Relaxed structures from a DFT study of a stack of orthorhombic Hf0.5Zr0.5O2 between TiN(111) electrodes

They can include metastable forms and reference structures, such as a clean host or a free molecule. Learned potentials proposed many of the starting structures, and made any amorphous part.

A periodic cell (Hf36N60O144Ti80Zr36), relaxed in r2SCAN:
356
Lattice="15.1531 0 0 0 10.5307 0 -2.4378 1.1262 24.9902" pbc="T T T"
Ti 8.751 0.148 -0.002
Ti 11.777 0.083 0.001
Ti 1.094 2.756 0.041
Ti 4.078 2.849 0.023
Ti 10.158 2.763 0.019
Ti 1.096 8.027 0.039
Ti 4.098 8.113 0.014
Ti 2.663 0.175 0.08
Ti 2.655 5.432 0.072
N 7.179 1.086 1.046
N 10.22 6.295 0.995
N 1.111 1.023 1.141
N 10.252 1.02 1.088
N 4.151 1.083 1.123
N 13.254 1.053 1.094
N 2.596 3.675 1.141
N 5.644 3.723 1.074
N 8.689 3.694 1.065
N 11.723 3.658 1.074
N 14.736 3.668 1.102
N 1.112 6.29 1.139
N 4.141 6.343 1.121
N 7.172 6.346 1.063
N 13.239 6.297 1.076
N 2.601 8.942 1.144
N 8.693 8.94 1.067
N 11.742 8.916 1.096
N 14.752 8.937 1.125
N 5.652 8.983 1.095
Ti 10.215 4.582 2.245
Ti 8.692 7.186 2.227
Ti 2.617 1.947 2.338
Ti 8.684 1.931 2.268
Ti 11.737 1.934 2.277
Ti 14.745 1.914 2.321
Ti 5.653 1.954 2.269
Ti 13.243 4.536 2.288
Ti 1.116 4.555 2.327
Ti 4.138 4.574 2.322
Ti 7.18 4.557 2.258
Ti 2.616 7.208 2.339
Ti 5.658 7.225 2.262
Ti 11.732 7.192 2.265
Ti 14.741 7.173 2.323
Ti 1.1 9.827 2.329
Ti 4.154 9.839 2.321
Ti 7.179 9.828 2.263
Ti 10.215 9.834 2.302
Ti 13.246 9.797 2.299
N 5.662 0.198 3.514
N 8.704 0.18 3.503
N 11.731 0.169 3.532
N 7.181 2.815 3.499
N 10.215 2.804 3.512
N 13.235 2.803 3.546
N 8.704 5.443 3.487
N 11.724 5.433 3.512
N 5.659 5.456 3.51
N 7.189 8.078 3.498
N 10.216 8.061 3.507
N 2.618 0.17 3.57
N 14.743 0.173 3.569
N 1.101 2.804 3.576
N 4.135 2.81 3.554
N 2.618 5.434 3.572
N 14.742 5.433 3.56
N 1.099 8.069 3.575
N 4.138 8.071 3.55
N 13.229 8.062 3.55
Ti 7.195 1.03 4.713
Ti 8.708 3.69 4.712
Ti 7.179 6.312 4.704
Ti 10.208 6.333 4.746
Ti 8.701 8.951 4.718
Ti 1.115 1.043 4.841
Ti 4.133 1.049 4.79
Ti 13.21 1.029 4.802
Ti 10.211 1.062 4.76
Ti -0.414 3.69 4.785
Ti 2.635 3.693 4.827
Ti 5.651 3.675 4.756
Ti 11.711 3.687 4.785
Ti 1.122 6.308 4.834
Ti 4.133 6.304 4.798
Ti 13.205 6.295 4.791
Ti 11.712 8.948 4.796
Ti -0.412 8.956 4.796
Ti 2.636 8.951 4.821
Ti 5.666 8.953 4.755
N 5.703 1.943 5.937
N 8.702 1.921 5.929
N 10.209 4.539 5.936
N 7.193 4.577 5.872
N 5.674 7.206 5.932
N 8.696 7.182 5.927
N 10.197 9.809 5.939
N 7.186 9.865 5.907
N -0.431 1.924 6.007
N 2.643 1.898 6.014
N 11.721 1.953 5.97
N 4.163 4.54 5.994
N 1.107 4.567 6.005
N 13.186 4.592 6.002
N -0.435 7.19 5.995
N 2.634 7.166 5.998
N 11.713 7.215 5.969
N 1.096 9.829 6.007
N 4.165 9.814 5.959
N 13.175 9.857 6.01
Ti 7.229 2.865 7.015
Ti 5.733 5.428 7.007
Ti 8.688 5.395 7.044
Ti 7.199 8.117 6.99
Ti 5.652 10.737 7.024
Ti 1.099 2.82 7.143
Ti 4.218 2.79 7.147
Ti 10.218 2.765 7.116
Ti 13.256 2.868 7.104
Ti -0.458 5.425 7.116
Ti 11.637 5.5 7.092
Ti 10.211 8.041 7.113
Ti 1.086 8.082 7.143
Ti 4.202 8.093 7.113
Ti 13.243 8.129 7.097
Ti -0.485 10.689 7.13
Ti 8.697 10.688 7.05
Ti 11.621 10.774 7.11
Ti 2.659 5.38 7.175
Ti 2.68 10.622 7.173
O 5.824 9.014 8.134
O 5.849 3.685 8.191
O 7.167 6.356 8.159
O 1.219 1.112 8.349
O -0.55 3.528 8.441
O 8.712 3.623 8.435
O 1.162 6.401 8.365
O -0.574 8.782 8.439
O 4.242 0.932 8.486
O 9.925 1.027 8.496
O 9.957 6.274 8.47
O 8.708 8.823 8.462
Zr 2.681 2.271 9.549
Zr 10.467 4.483 9.572
Zr 0.745 4.731 9.582
Zr 2.62 7.554 9.573
Zr 10.462 9.764 9.571
Zr 0.717 9.992 9.578
Zr 8.096 1.856 9.727
Zr 13.118 1.722 9.828
Zr 4.931 4.434 9.84
Zr 13.095 7.022 9.829
Zr 8.104 7.114 9.778
Zr 4.835 9.658 9.786
O 6.667 0.598 10.613
O 6.647 3.176 10.723
O 11.737 3.196 10.703
O 6.658 5.843 10.7
O 6.612 8.442 10.703
O 11.71 8.464 10.712
O 11.711 0.562 10.823
O 11.707 5.828 10.816
O 1.783 0.727 11.005
O 1.381 3.277 10.979
O -0.811 5.559 11.037
O 1.771 5.988 11.036
O 1.316 8.56 11.023
O 9.177 0.505 11.086
O 9.202 3.129 11.123
O 9.176 5.776 11.076
O -0.809 10.809 11.077
O 4.011 2.91 11.158
O 9.17 8.378 11.184
O 3.952 8.163 11.254
O -1.113 2.803 11.443
O 13.995 8.05 11.483
O 4.388 10.703 11.597
O 4.396 5.424 11.654
Hf 7.738 9.749 11.937
Hf 5.536 1.803 12.002
Hf 10.573 1.845 12.048
Hf 12.91 4.412 12.035
Hf 7.753 4.475 11.963
Hf 5.514 7.084 12.021
Hf 10.582 7.107 12.067
Hf 12.896 9.683 12.056
Hf 0.484 1.793 12.204
Hf 2.709 4.449 12.174
Hf 0.468 7.064 12.221
Hf 2.706 9.707 12.159
O 6.896 0.67 13.239
O 11.898 0.623 13.318
O 6.464 3.302 13.258
O 11.522 3.267 13.286
O 6.899 5.936 13.269
O 11.906 5.886 13.311
O 11.511 8.533 13.298
O 6.458 8.574 13.254
O 1.433 3.169 13.472
O 1.772 5.799 13.503
O 1.427 8.434 13.493
O 1.77 11.07 13.49
O 8.859 3.995 13.746
O 9.527 1.366 13.795
O 9.53 6.625 13.801
O 8.841 9.272 13.759
O -0.606 1.282 13.921
O 4.535 1.411 13.906
O -1.253 3.974 13.863
O 3.777 3.954 13.937
O -0.607 6.544 13.937
O 4.539 6.684 13.94
O -1.261 9.244 13.883
O 3.772 9.232 13.945
Zr 7.837 2.244 14.563
Zr 12.894 2.207 14.621
Zr 10.514 4.841 14.595
Zr 5.461 4.872 14.559
Zr 7.833 7.513 14.56
Zr 12.895 7.478 14.627
Zr 5.454 10.134 14.555
Zr 10.498 10.111 14.597
Zr 2.84 2.169 14.728
Zr 2.834 7.441 14.736
Zr 0.396 4.793 14.762
Zr 0.401 10.064 14.756
O 6.487 3.491 15.844
O 6.478 8.754 15.846
O 6.867 0.846 15.85
O 11.882 0.851 15.9
O 11.525 3.481 15.876
O 6.873 6.109 15.859
O 11.884 6.114 15.893
O 11.52 8.748 15.878
O 1.767 0.86 16.012
O 1.435 3.481 16.034
O 1.768 6.126 16.02
O 1.428 8.75 16.044
O 8.879 2.822 16.341
O 8.875 8.086 16.34
O -1.224 2.806 16.408
O 4.447 5.43 16.366
O 9.503 5.432 16.379
O -1.232 8.066 16.42
O 4.444 10.701 16.361
O 9.492 10.706 16.379
O 3.83 2.809 16.456
O -0.619 5.438 16.498
O 3.825 8.079 16.463
O -0.622 10.706 16.494
Hf 5.509 1.894 17.102
Hf 10.516 1.901 17.14
Hf 7.832 4.524 17.129
Hf 5.506 7.158 17.098
Hf 10.518 7.169 17.129
Hf 7.824 9.793 17.125
Hf 2.809 4.542 17.22
Hf 12.862 4.52 17.171
Hf 2.81 9.807 17.221
Hf 12.859 9.788 17.173
Hf 0.421 1.896 17.262
Hf 0.421 7.163 17.27
O 6.505 3.235 18.401
O 11.507 3.267 18.437
O 6.833 5.879 18.43
O 11.86 5.898 18.446
O 6.489 8.505 18.418
O 11.506 8.525 18.434
O 6.829 11.145 18.439
O 1.748 5.817 18.526
O 1.749 11.088 18.518
O 11.853 11.159 18.457
O 1.439 3.19 18.59
O 1.442 8.457 18.596
O 4.443 1.349 18.789
O 4.439 6.617 18.778
O 9.474 1.388 18.882
O -1.263 3.983 18.917
O 3.829 3.961 18.924
O 8.838 3.997 18.923
O 9.475 6.637 18.867
O 3.827 9.234 18.931
O -1.264 9.251 18.918
O 8.836 9.267 18.887
O -0.622 1.35 19.008
O -0.619 6.616 19.014
Zr 7.834 2.227 19.739
Zr 12.866 2.244 19.723
Zr 5.453 4.872 19.667
Zr 10.478 4.894 19.699
Zr 7.837 7.478 19.704
Zr 12.863 7.514 19.72
Zr 5.442 10.148 19.686
Zr 10.465 10.15 19.709
Zr 2.88 2.163 19.774
Zr 0.383 4.813 19.792
Zr 2.891 7.428 19.778
Zr 0.386 10.078 19.787
O 1.698 0.953 21.039
O 6.43 3.549 20.995
O 11.412 3.545 21.059
O 4.197 5.777 21.113
O 1.705 6.217 21.053
O 6.763 6.153 21.098
O 11.88 6.175 21.069
O 6.424 8.789 21.062
O 11.441 8.819 21.054
O 4.182 11.04 21.129
O 6.735 11.431 21.101
O 11.901 11.446 21.09
O 1.407 3.593 21.242
O 1.398 8.855 21.243
O 8.922 8.209 21.33
O -1.265 2.975 21.412
O 3.867 3.09 21.425
O 9.396 5.627 21.383
O -1.256 8.237 21.41
O 3.861 8.341 21.431
O 9.416 10.915 21.364
O 8.845 2.929 21.471
O -0.716 5.521 21.488
O -0.704 10.789 21.488
Hf 7.889 9.807 22.12
Hf 0.282 1.937 22.179
Hf 5.33 2.001 22.218
Hf 7.871 4.613 22.169
Hf 2.846 4.737 22.23
Hf 0.275 7.19 22.19
Hf 5.345 7.232 22.216
Hf 2.829 9.97 22.221
Hf 10.485 2.014 22.268
Hf 12.795 4.637 22.273
Hf 10.47 7.269 22.271
Hf 12.814 9.891 22.259
O 12.198 3.042 23.624
O 4.624 5.692 23.611
O 11.045 5.668 23.601
O 12.218 8.307 23.621
O 10.973 10.951 23.625
O 4.744 11.065 23.643
O 6.357 3.06 23.657
O 1.634 5.753 23.666
O 1.629 11.034 23.654
O 7.774 11.005 23.767
O 0.204 3.058 23.852
O 0.215 8.332 23.854
Ti 10.777 3.943 24.915
Ti 4.734 4.021 24.916
Ti 9.326 6.494 24.94
Ti 6.201 6.573 24.935
Ti 10.843 9.208 24.936
Ti 4.686 9.286 24.916
Ti 3.213 1.302 24.98
Ti 12.328 1.297 24.964
Ti 3.229 6.597 24.964
Ti 12.339 6.571 24.954
Ti 7.799 9.213 24.984
